Relaxed structures from a DFT study of Sc(CH3NC(CH3)NCH2)(Me-amd) adsorbed on Sc/Si-terminated ScSi(010) (axes c < a < b)

They can include metastable forms and reference structures, such as a clean host or a free molecule. Learned potentials proposed many of the starting structures, and made any amorphous part.

A slab (C8H17N4Sc45Si44), relaxed in rev-vdW-DF2 with the first 44 atoms held:
118
Lattice="13.552 0 0 -4.034 11.804 0 0 0 27.5" pbc="T T F"
Sc 0.741 0.536 6
Sc 8.998 1.61 6
Sc 3.703 2.683 6
Sc 11.96 3.756 6
Sc 6.666 4.829 6
Sc 1.371 5.902 6
Sc 9.628 6.975 6
Sc 4.334 8.048 6
Sc -0.961 9.121 6
Sc 7.296 10.194 6
Sc 2.001 11.267 6
Si 3.388 0 6.562
Si 11.645 1.073 6.562
Si 6.35 2.146 6.562
Si 1.056 3.219 6.562
Si 9.313 4.292 6.562
Si 4.018 5.365 6.562
Si -1.276 6.439 6.562
Si 6.981 7.512 6.562
Si 1.686 8.585 6.562
Si 9.943 9.658 6.562
Si 4.649 10.731 6.562
Si 10.164 0 8.182
Si 4.869 1.073 8.182
Si -0.425 2.146 8.182
Si 7.832 3.219 8.182
Si 2.537 4.292 8.182
Si 10.794 5.365 8.182
Si 5.5 6.439 8.182
Si 0.205 7.512 8.182
Si 8.462 8.585 8.182
Si 3.167 9.658 8.182
Si -2.127 10.731 8.182
Sc 7.517 0.536 8.744
Sc 2.222 1.61 8.744
Sc 10.479 2.683 8.744
Sc 5.184 3.756 8.744
Sc -0.11 4.829 8.744
Sc 8.147 5.902 8.744
Sc 2.852 6.975 8.744
Sc -2.442 8.048 8.744
Sc 5.815 9.121 8.744
Sc 0.52 10.194 8.744
Sc 8.777 11.267 8.744
Sc 10.164 0.002 10.948
Sc 4.868 1.074 10.94
Sc 7.824 3.214 10.93
Sc 2.532 4.292 10.94
Sc 10.797 5.368 10.917
Sc 5.495 6.434 10.947
Sc 0.209 7.516 10.935
Sc 8.463 8.584 10.937
Sc -2.125 10.734 10.949
Sc -0.424 2.154 10.951
Sc 3.165 9.654 10.95
Si 7.516 0.533 11.501
Si 2.212 1.606 11.498
Si 10.479 2.686 11.507
Si 5.18 3.754 11.491
Si -0.117 4.834 11.486
Si 8.147 5.899 11.495
Si 2.856 6.978 11.501
Si -2.442 8.052 11.5
Si 5.8 9.108 11.483
Si 0.519 10.195 11.496
Si 8.794 11.28 11.489
Si 7.29 10.197 13.026
Si 8.981 1.629 13.128
Si 11.957 3.778 13.133
Si 9.649 6.951 13.1
Si 0.739 0.53 13.155
Si 3.691 2.683 13.168
Si 6.666 4.821 13.152
Si 1.366 5.896 13.163
Si 4.338 8.049 13.176
Si -0.961 9.119 13.161
Si 2.001 11.271 13.168
Sc 3.392 0.003 13.566
Sc 6.341 2.156 13.566
Sc 1.032 3.212 13.587
Sc 9.312 4.298 13.567
Sc 4.012 5.36 13.565
Sc -1.276 6.432 13.565
Sc 1.684 8.58 13.566
Sc 7.028 7.507 13.728
Sc 9.912 9.612 13.748
Sc 4.666 10.752 13.702
Sc 11.62 1.089 13.762
Sc 7.244 10.129 15.639
N 7.497 7.865 15.798
N 9.359 9.285 15.806
N 11.068 0.475 15.932
H 5.66 6.842 15.867
H -2.714 10.78 15.881
N 5.142 10.962 15.905
C 11.815 1.665 16.018
H 3.698 9.472 16.173
H 12.862 1.493 16.304
C 9.844 0.245 16.44
H 11.351 2.52 16.522
C 6.48 7.131 16.553
C 8.484 8.496 16.575
C -3.225 10.076 16.568
C 4.048 10.38 16.692
H 3.185 11.061 16.79
H 8.685 1.963 16.928
H 6.873 6.204 17.005
H -2.446 9.453 17.042
H 6.017 7.743 17.358
H 9.85 10.7 17.355
C 9.236 1.157 17.455
H 9.619 7.013 17.642
H 4.371 10.072 17.706
C 8.952 7.877 17.861
H 8.522 0.64 18.107
H 10.015 1.633 18.066
H 8.118 7.507 18.468
H 9.519 8.585 18.477

A slab (C8H17N4Sc45Si44), relaxed in rev-vdW-DF2 with the first 44 atoms held:
118
Lattice="13.552 0 0 -4.034 11.804 0 0 0 27.5" pbc="T T F"
Sc 0.741 0.536 6
Sc 8.998 1.61 6
Sc 3.703 2.683 6
Sc 11.96 3.756 6
Sc 6.666 4.829 6
Sc 1.371 5.902 6
Sc 9.628 6.975 6
Sc 4.334 8.048 6
Sc -0.961 9.121 6
Sc 7.296 10.194 6
Sc 2.001 11.267 6
Si 3.388 0 6.562
Si 11.645 1.073 6.562
Si 6.35 2.146 6.562
Si 1.056 3.219 6.562
Si 9.313 4.292 6.562
Si 4.018 5.365 6.562
Si -1.276 6.439 6.562
Si 6.981 7.512 6.562
Si 1.686 8.585 6.562
Si 9.943 9.658 6.562
Si 4.649 10.731 6.562
Si 10.164 0 8.182
Si 4.869 1.073 8.182
Si -0.425 2.146 8.182
Si 7.832 3.219 8.182
Si 2.537 4.292 8.182
Si 10.794 5.365 8.182
Si 5.5 6.439 8.182
Si 0.205 7.512 8.182
Si 8.462 8.585 8.182
Si 3.167 9.658 8.182
Si -2.127 10.731 8.182
Sc 7.517 0.536 8.744
Sc 2.222 1.61 8.744
Sc 10.479 2.683 8.744
Sc 5.184 3.756 8.744
Sc -0.11 4.829 8.744
Sc 8.147 5.902 8.744
Sc 2.852 6.975 8.744
Sc -2.442 8.048 8.744
Sc 5.815 9.121 8.744
Sc 0.52 10.194 8.744
Sc 8.777 11.267 8.744
Sc 10.162 0.003 10.939
Sc 4.879 1.074 10.927
Sc -0.428 2.146 10.949
Sc 7.837 3.215 10.938
Sc 2.539 4.295 10.941
Sc 5.503 6.443 10.95
Sc 0.201 7.512 10.94
Sc 8.454 8.585 10.936
Sc -2.132 10.733 10.919
Sc 10.793 5.364 10.953
Sc 3.171 9.658 10.951
Si 7.518 0.534 11.495
Si 2.227 1.614 11.497
Si 10.49 2.692 11.505
Si 5.188 3.758 11.496
Si -0.129 4.824 11.501
Si 8.148 5.899 11.492
Si 2.861 6.989 11.496
Si -2.45 8.045 11.488
Si 5.806 9.12 11.5
Si 0.526 10.197 11.488
Si 8.777 11.268 11.488
Si 1.36 5.905 13.041
Si 3.732 2.662 13.111
Si -0.987 9.155 13.066
Si 0.745 0.532 13.15
Si 9 1.607 13.165
Si 11.963 3.77 13.205
Si 6.671 4.822 13.162
Si 9.627 6.981 13.162
Si 4.33 8.052 13.183
Si 7.295 10.197 13.164
Si 2 11.253 13.168
Sc 3.386 0.001 13.553
Sc 11.643 1.071 13.562
Sc 6.355 2.134 13.566
Sc 9.313 4.291 13.57
Sc 6.987 7.516 13.561
Sc 9.943 9.668 13.561
Sc 4.648 10.73 13.578
Sc 1.103 3.229 13.699
Sc 4.005 5.344 13.698
Sc -1.249 6.506 13.727
Sc 1.652 8.547 13.716
H 0.277 9.01 15.428
H 0.032 2.324 15.745
Sc 1.403 5.849 15.731
N 1.734 3.555 15.773
N 3.535 5.013 15.828
N -0.531 7.129 15.789
C 0.619 8.033 15.85
H 5.056 6.45 15.93
H 10.813 5.921 16.111
C 0.84 2.617 16.448
C 2.774 4.08 16.5
C 4.597 5.686 16.583
H 1.351 1.686 16.748
C -0.732 6.262 16.824
H 5.393 4.989 16.898
C 11.465 5.613 16.944
H 0.939 8.217 16.892
H 11.524 4.514 16.969
H 0.337 3.055 17.328
H 4.219 6.222 17.475
H 3.947 2.704 17.65
N 0.294 6.005 17.646
C 3.201 3.509 17.817
H 10.98 5.944 17.879
H 2.364 3.067 18.369
H 3.675 4.26 18.462
H -0.573 4.406 18.801
C 0.069 5.303 18.894
H 1.034 4.985 19.312
H -0.41 5.966 19.637

A slab (C8H17N4Sc45Si44), relaxed in rev-vdW-DF2 with the first 44 atoms held:
118
Lattice="13.552 0 0 -4.034 11.804 0 0 0 27.5" pbc="T T F"
Sc 0.741 0.536 6
Sc 8.998 1.61 6
Sc 3.703 2.683 6
Sc 11.96 3.756 6
Sc 6.666 4.829 6
Sc 1.371 5.902 6
Sc 9.628 6.975 6
Sc 4.334 8.048 6
Sc -0.961 9.121 6
Sc 7.296 10.194 6
Sc 2.001 11.267 6
Si 3.388 0 6.562
Si 11.645 1.073 6.562
Si 6.35 2.146 6.562
Si 1.056 3.219 6.562
Si 9.313 4.292 6.562
Si 4.018 5.365 6.562
Si -1.276 6.439 6.562
Si 6.981 7.512 6.562
Si 1.686 8.585 6.562
Si 9.943 9.658 6.562
Si 4.649 10.731 6.562
Si 10.164 0 8.182
Si 4.869 1.073 8.182
Si -0.425 2.146 8.182
Si 7.832 3.219 8.182
Si 2.537 4.292 8.182
Si 10.794 5.365 8.182
Si 5.5 6.439 8.182
Si 0.205 7.512 8.182
Si 8.462 8.585 8.182
Si 3.167 9.658 8.182
Si -2.127 10.731 8.182
Sc 7.517 0.536 8.744
Sc 2.222 1.61 8.744
Sc 10.479 2.683 8.744
Sc 5.184 3.756 8.744
Sc -0.11 4.829 8.744
Sc 8.147 5.902 8.744
Sc 2.852 6.975 8.744
Sc -2.442 8.048 8.744
Sc 5.815 9.121 8.744
Sc 0.52 10.194 8.744
Sc 8.777 11.267 8.744
Sc 10.172 0.003 10.927
Sc 4.865 1.072 10.943
Sc -0.415 2.136 10.934
Sc 7.843 3.221 10.944
Sc 0.188 7.509 10.939
Sc 3.151 9.667 10.904
Sc -2.133 10.73 10.943
Sc 2.547 4.292 10.956
Sc 10.803 5.368 10.953
Sc 5.495 6.441 10.952
Sc 8.453 8.579 10.961
Si 7.518 0.538 11.487
Si 2.235 1.618 11.511
Si 10.493 2.686 11.505
Si 5.169 3.744 11.487
Si -0.099 4.82 11.494
Si 8.167 5.917 11.498
Si 2.831 6.976 11.477
Si -2.464 8.041 11.513
Si 5.814 9.134 11.48
Si 0.508 10.193 11.492
Si 8.773 11.256 11.505
Si 6.679 4.807 13.024
Si 4.287 8.103 13.023
Si 9.021 1.579 13.109
Si 11.998 3.741 13.14
Si 2.001 11.265 13.148
Si 0.744 0.531 13.171
Si 3.718 2.704 13.178
Si 1.387 5.905 13.169
Si 9.602 6.971 13.177
Si -0.974 9.116 13.17
Si 7.28 10.162 13.176
Sc 4.639 10.73 13.549
Sc 3.39 0.001 13.568
Sc 11.648 1.057 13.57
Sc 1.066 3.216 13.582
Sc -1.282 6.423 13.584
Sc 1.677 8.596 13.552
Sc 9.935 9.653 13.59
Sc 6.388 2.123 13.689
Sc 9.349 4.232 13.762
Sc 4.124 5.503 13.836
Sc 6.797 7.429 13.87
Sc 6.63 4.742 15.615
C 5.223 6.763 15.721
N 6.71 2.465 15.899
N 4.613 5.425 15.915
N 6.688 6.865 15.934
N 8.59 3.794 15.966
C 9.961 4.095 16.009
H 3.379 7.852 16.042
H 4.844 8.87 16.05
H 4.803 1.708 16.297
C 8.009 2.648 16.348
H 10.153 5.134 16.312
C 4.437 7.889 16.357
H 9.398 1.051 16.494
H 10.632 3.368 16.48
H 6.099 0.545 16.661
C 5.823 1.614 16.703
H 3.531 4.077 17.101
C 8.744 1.64 17.17
C 3.948 5.094 17.177
C 7.213 7.351 17.213
H 8.314 7.362 17.16
H 3.11 5.777 17.408
H 6.883 8.38 17.446
H 4.456 7.855 17.464
H 8.072 0.94 17.677
H 5.789 1.925 17.765
H 9.395 2.132 17.907
H 4.63 5.115 18.056
H 6.923 6.717 18.078

A slab (C8H17N4Sc45Si44), relaxed in rev-vdW-DF2 with the first 44 atoms held:
118
Lattice="13.552 0 0 -4.034 11.804 0 0 0 27.5" pbc="T T F"
Sc 0.741 0.536 6
Sc 8.998 1.61 6
Sc 3.703 2.683 6
Sc 11.96 3.756 6
Sc 6.666 4.829 6
Sc 1.371 5.902 6
Sc 9.628 6.975 6
Sc 4.334 8.048 6
Sc -0.961 9.121 6
Sc 7.296 10.194 6
Sc 2.001 11.267 6
Si 3.388 0 6.562
Si 11.645 1.073 6.562
Si 6.35 2.146 6.562
Si 1.056 3.219 6.562
Si 9.313 4.292 6.562
Si 4.018 5.365 6.562
Si -1.276 6.439 6.562
Si 6.981 7.512 6.562
Si 1.686 8.585 6.562
Si 9.943 9.658 6.562
Si 4.649 10.731 6.562
Si 10.164 0 8.182
Si 4.869 1.073 8.182
Si -0.425 2.146 8.182
Si 7.832 3.219 8.182
Si 2.537 4.292 8.182
Si 10.794 5.365 8.182
Si 5.5 6.439 8.182
Si 0.205 7.512 8.182
Si 8.462 8.585 8.182
Si 3.167 9.658 8.182
Si -2.127 10.731 8.182
Sc 7.517 0.536 8.744
Sc 2.222 1.61 8.744
Sc 10.479 2.683 8.744
Sc 5.184 3.756 8.744
Sc -0.11 4.829 8.744
Sc 8.147 5.902 8.744
Sc 2.852 6.975 8.744
Sc -2.442 8.048 8.744
Sc 5.815 9.121 8.744
Sc 0.52 10.194 8.744
Sc 8.777 11.267 8.744
Sc 4.864 1.072 10.928
Sc -0.43 2.144 10.938
Sc 7.838 3.216 10.928
Sc 2.536 4.293 10.943
Sc 10.801 5.365 10.937
Sc 5.508 6.445 10.938
Sc -2.134 10.737 10.93
Sc 10.166 0.01 10.953
Sc 0.207 7.509 10.956
Sc 8.466 8.588 10.951
Sc 3.163 9.658 10.951
Si 7.514 0.535 11.501
Si 2.222 1.616 11.491
Si 10.481 2.688 11.497
Si 5.186 3.761 11.499
Si -0.102 4.831 11.495
Si 8.156 5.9 11.498
Si 2.837 6.964 11.494
Si -2.44 8.05 11.482
Si 5.831 9.146 11.48
Si 0.517 10.187 11.501
Si 8.763 11.265 11.503
Si 4.339 8.063 13.009
Si 6.688 4.801 13.105
Si 1.378 5.885 13.142
Si -0.973 9.141 13.124
Si 1.971 11.274 13.109
Si 0.735 0.541 13.159
Si 8.994 1.611 13.164
Si 3.706 2.694 13.159
Si 11.964 3.762 13.169
Si 9.653 6.97 13.152
Si 7.283 10.193 13.193
Sc 3.375 0.018 13.555
Sc 11.642 1.074 13.579
Sc 6.343 2.143 13.566
Sc 1.055 3.216 13.566
Sc 9.32 4.289 13.572
Sc -1.262 6.452 13.59
Sc 9.951 9.667 13.556
Sc 6.994 7.463 13.718
Sc 4.614 10.738 13.725
Sc 4.076 5.402 13.755
Sc 1.679 8.569 13.85
Sc 4.506 8.157 15.602
H 3.328 11.312 15.642
N 4.55 5.863 15.799
N 6.525 7.121 15.793
N 2.714 9.261 15.831
H 2.616 5.032 15.869
N 0.808 8.117 15.885
H 8.153 8.45 15.853
H -1.307 8.308 16.037
C 3.713 10.32 15.982
H -0.636 6.641 16.143
C -0.461 7.703 16.424
C 1.493 9.127 16.405
C 7.58 7.801 16.544
C 3.449 5.268 16.561
C 5.583 6.421 16.57
H 8.297 7.097 17.001
H 4.041 10.454 17.036
H 3.742 4.332 17.069
H 0.021 10.516 17.125
H 3.03 5.964 17.32
H 7.184 8.466 17.343
H -0.499 7.726 17.528
C 0.973 10.066 17.453
H 6.573 4.861 17.674
H 1.697 10.864 17.656
C 5.987 5.787 17.87
H 0.769 9.525 18.39
H 5.119 5.507 18.477
H 6.613 6.452 18.478
